Relaxed crystal structures

Mg7Si3Te (R3m), relaxed in r2SCAN:
{"group": "R3m", "cell": {"a": 9.196, "c": 10.697}, "sites": [["Te", "3a", 0, 0, 0], ["Si", "9b", 0.1747, 0.8253, 0.3055], ["Mg", "3a", 0, 0, 0.7239], ["Mg", "9b", 0.8599, 0.1401, 0.38], ["Mg", "9b", 0.1624, 0.8376, 0.558]]}

LiMg7Si3P (R3m), relaxed in r2SCAN:
{"group": "R3m", "cell": {"a": 8.863, "c": 10.869}, "sites": [["P", "3a", 0, 0, 0], ["Li", "3a", 0, 0, 0.2536], ["Si", "9b", 0.1669, 0.8331, 0.3366], ["Mg", "3a", 0, 0, 0.7512], ["Mg", "9b", 0.8347, 0.1653, 0.4199], ["Mg", "9b", 0.165, 0.835, 0.5853]]}

MgTe (F-43m), relaxed in PBEsol:
{"group": "F-43m", "cell": {"a": 6.441}, "sites": [["Mg", "4a", 0, 0, 0], ["Te", "4c", 0.25, 0.25, 0.25]]}

CaMg5Te2O12 (P1), relaxed in r2SCAN:
{"group": "P1", "cell": {"a": 6.203, "b": 6.128, "c": 6.077, "alpha": 90.32, "beta": 91.6, "gamma": 90.4}, "sites": [["Te", "1a", 0, 0, 0], ["Te", "1a", 0.519, 0.5037, 0.4969], ["Ca", "1a", 0.2583, 0.438, 0.942], ["Mg", "1a", 0.7566, 0.5661, 0.0495], ["Mg", "1a", 0.9624, 0.2551, 0.4357], ["Mg", "1a", 0.0564, 0.751, 0.5591], ["Mg", "1a", 0.4454, 0.9451, 0.2494], ["Mg", "1a", 0.5747, 0.0565, 0.7448], ["O", "1a", 0.4622, 0.5953, 0.2003], ["O", "1a", 0.5929, 0.4158, 0.7936], ["O", "1a", 0.2173, 0.4455, 0.5476], ["O", "1a", 0.816, 0.562, 0.4314], ["O", "1a", 0.5703, 0.2036, 0.4226], ["O", "1a", 0.4525, 0.7999, 0.5747], ["O", "1a", 0.3002, 0.0644, 0.9523], ["O", "1a", 0.7051, 0.9196, 0.0418], ["O", "1a", 0.952, 0.2937, 0.0981], ["O", "1a", 0.0249, 0.7046, 0.9008], ["O", "1a", 0.0976, 0.9494, 0.2998], ["O", "1a", 0.9188, 0.0576, 0.6971]]}
